Relaxed structures from a DFT study of CH2C(C)CH2 adsorbed on Ru(0001)

They can include metastable forms and reference structures, such as a clean host or a free molecule. Learned potentials proposed many of the starting structures, and made any amorphous part.

A slab (C4H4Ru64), relaxed in rev-vdW-DF2 with the first 32 atoms held:
72
Lattice="10.8425 0 0 -5.4212 9.3898 0 0 0 22.5" pbc="T T F"
Ru 0 1.565 6
Ru 2.711 1.565 6
Ru 5.421 1.565 6
Ru 8.132 1.565 6
Ru -1.355 3.912 6
Ru 1.355 3.912 6
Ru 4.066 3.912 6
Ru 6.777 3.912 6
Ru -2.711 6.26 6
Ru 0 6.26 6
Ru 2.711 6.26 6
Ru 5.421 6.26 6
Ru -4.066 8.607 6
Ru -1.355 8.607 6
Ru 1.355 8.607 6
Ru 4.066 8.607 6
Ru 1.355 0.783 8.138
Ru 4.066 0.783 8.138
Ru 6.777 0.783 8.138
Ru 9.487 0.783 8.138
Ru 0 3.13 8.138
Ru 2.711 3.13 8.138
Ru 5.421 3.13 8.138
Ru 8.132 3.13 8.138
Ru -1.355 5.477 8.138
Ru 1.355 5.477 8.138
Ru 4.066 5.477 8.138
Ru 6.777 5.477 8.138
Ru -2.711 7.825 8.138
Ru 0 7.825 8.138
Ru 2.711 7.825 8.138
Ru 5.421 7.825 8.138
Ru 0.005 6.246 10.237
Ru 0.005 1.547 10.275
Ru 2.723 1.558 10.268
Ru 5.425 1.563 10.265
Ru 8.142 1.562 10.274
Ru -1.354 3.922 10.28
Ru 1.345 3.899 10.265
Ru 4.072 3.91 10.268
Ru 6.783 3.913 10.268
Ru -2.687 6.248 10.278
Ru 2.715 6.273 10.274
Ru 5.432 6.26 10.267
Ru -4.07 8.606 10.274
Ru -1.359 8.603 10.264
Ru 1.368 8.6 10.278
Ru 4.073 8.604 10.254
Ru 1.369 0.782 12.328
Ru 4.046 0.797 12.326
Ru 6.801 0.832 12.32
Ru 9.479 0.775 12.33
Ru -0.008 3.071 12.33
Ru 2.704 3.128 12.327
Ru 5.428 3.136 12.328
Ru 8.137 3.147 12.339
Ru 4.067 5.461 12.328
Ru 6.81 5.478 12.341
Ru -2.765 7.843 12.326
Ru 5.419 7.808 12.325
Ru 1.457 5.386 12.356
Ru -1.402 5.452 12.443
Ru 2.697 7.827 12.431
Ru -0.016 7.929 12.408
C 0.095 6.156 13.582
C 0.59 7.261 14.394
C 2.054 7.458 14.513
C -0.344 8.315 14.618
H -1.382 8.06 14.845
H 2.59 6.566 14.864
H 0.015 9.254 15.049
H 2.326 8.343 15.105

A slab (C4H4Ru64), relaxed in rev-vdW-DF2 with the first 32 atoms held:
72
Lattice="10.8425 0 0 -5.4212 9.3898 0 0 0 22.5" pbc="T T F"
Ru 0 1.565 6
Ru 2.711 1.565 6
Ru 5.421 1.565 6
Ru 8.132 1.565 6
Ru -1.355 3.912 6
Ru 1.355 3.912 6
Ru 4.066 3.912 6
Ru 6.777 3.912 6
Ru -2.711 6.26 6
Ru 0 6.26 6
Ru 2.711 6.26 6
Ru 5.421 6.26 6
Ru -4.066 8.607 6
Ru -1.355 8.607 6
Ru 1.355 8.607 6
Ru 4.066 8.607 6
Ru 1.355 0.783 8.138
Ru 4.066 0.783 8.138
Ru 6.777 0.783 8.138
Ru 9.487 0.783 8.138
Ru 0 3.13 8.138
Ru 2.711 3.13 8.138
Ru 5.421 3.13 8.138
Ru 8.132 3.13 8.138
Ru -1.355 5.477 8.138
Ru 1.355 5.477 8.138
Ru 4.066 5.477 8.138
Ru 6.777 5.477 8.138
Ru -2.711 7.825 8.138
Ru 0 7.825 8.138
Ru 2.711 7.825 8.138
Ru 5.421 7.825 8.138
Ru 2.717 6.255 10.244
Ru 2.718 1.544 10.275
Ru 0.004 1.56 10.267
Ru 5.428 1.558 10.269
Ru 8.137 1.558 10.264
Ru -1.348 3.91 10.264
Ru 1.364 3.911 10.27
Ru 4.065 3.911 10.27
Ru 6.78 3.91 10.265
Ru 0.012 6.247 10.276
Ru -2.702 6.254 10.265
Ru 5.421 6.252 10.279
Ru -4.053 8.6 10.28
Ru -1.357 8.602 10.279
Ru 1.348 8.598 10.261
Ru 4.081 8.601 10.26
Ru 1.36 0.785 12.33
Ru 4.066 0.79 12.331
Ru 6.767 0.807 12.325
Ru 9.507 0.809 12.325
Ru 0.002 3.137 12.331
Ru 2.712 3.073 12.325
Ru 5.418 3.137 12.33
Ru 8.133 3.136 12.319
Ru -1.342 5.465 12.333
Ru 6.767 5.466 12.331
Ru -2.708 7.808 12.325
Ru 1.277 5.399 12.401
Ru 4.145 5.403 12.4
Ru -0.017 7.836 12.371
Ru 5.449 7.844 12.366
Ru 2.715 7.921 12.418
C 2.711 6.089 13.598
C 2.697 7.313 14.398
C 1.448 8.056 14.406
C 3.934 8.072 14.418
H 0.524 7.466 14.567
H 4.866 7.495 14.572
H 1.444 9.033 14.901
H 3.925 9.05 14.909

A slab (C4H4Ru64), relaxed in rev-vdW-DF2 with the first 32 atoms held:
72
Lattice="10.8425 0 0 -5.4212 9.3898 0 0 0 22.5" pbc="T T F"
Ru 0 1.565 6
Ru 2.711 1.565 6
Ru 5.421 1.565 6
Ru 8.132 1.565 6
Ru -1.355 3.912 6
Ru 1.355 3.912 6
Ru 4.066 3.912 6
Ru 6.777 3.912 6
Ru -2.711 6.26 6
Ru 0 6.26 6
Ru 2.711 6.26 6
Ru 5.421 6.26 6
Ru -4.066 8.607 6
Ru -1.355 8.607 6
Ru 1.355 8.607 6
Ru 4.066 8.607 6
Ru 1.355 0.783 8.138
Ru 4.066 0.783 8.138
Ru 6.777 0.783 8.138
Ru 9.487 0.783 8.138
Ru 0 3.13 8.138
Ru 2.711 3.13 8.138
Ru 5.421 3.13 8.138
Ru 8.132 3.13 8.138
Ru -1.355 5.477 8.138
Ru 1.355 5.477 8.138
Ru 4.066 5.477 8.138
Ru 6.777 5.477 8.138
Ru -2.711 7.825 8.138
Ru 0 7.825 8.138
Ru 2.711 7.825 8.138
Ru 5.421 7.825 8.138
Ru -1.342 3.91 10.244
Ru -4.072 8.63 10.218
Ru 5.417 1.547 10.269
Ru 0.002 1.563 10.276
Ru 2.726 1.552 10.269
Ru 8.146 1.57 10.274
Ru 1.361 3.906 10.282
Ru 4.078 3.904 10.264
Ru 6.79 3.901 10.269
Ru -2.699 6.248 10.277
Ru -0.003 6.255 10.287
Ru 2.719 6.258 10.266
Ru 5.429 6.257 10.267
Ru -1.361 8.609 10.258
Ru 1.376 8.614 10.251
Ru 4.073 8.595 10.274
Ru 1.349 0.78 12.318
Ru 6.821 0.824 12.314
Ru 9.501 0.771 12.332
Ru 0.004 3.148 12.33
Ru 2.731 3.122 12.328
Ru 5.422 3.119 12.331
Ru 8.152 3.15 12.329
Ru 1.396 5.416 12.334
Ru 6.739 5.437 12.332
Ru 4.071 5.469 12.327
Ru 2.747 7.837 12.325
Ru 5.454 7.823 12.325
Ru 4.09 0.772 12.439
Ru -2.801 7.762 12.368
Ru 0.121 7.813 12.425
Ru -1.349 5.506 12.464
C -1.479 7.137 13.691
C -0.671 8.091 14.424
C 4.27 0.099 14.53
C 0.701 7.719 14.605
H 3.241 0.179 14.907
H 0.927 6.681 14.861
H 1.398 8.46 15.007
H 4.953 0.754 15.087
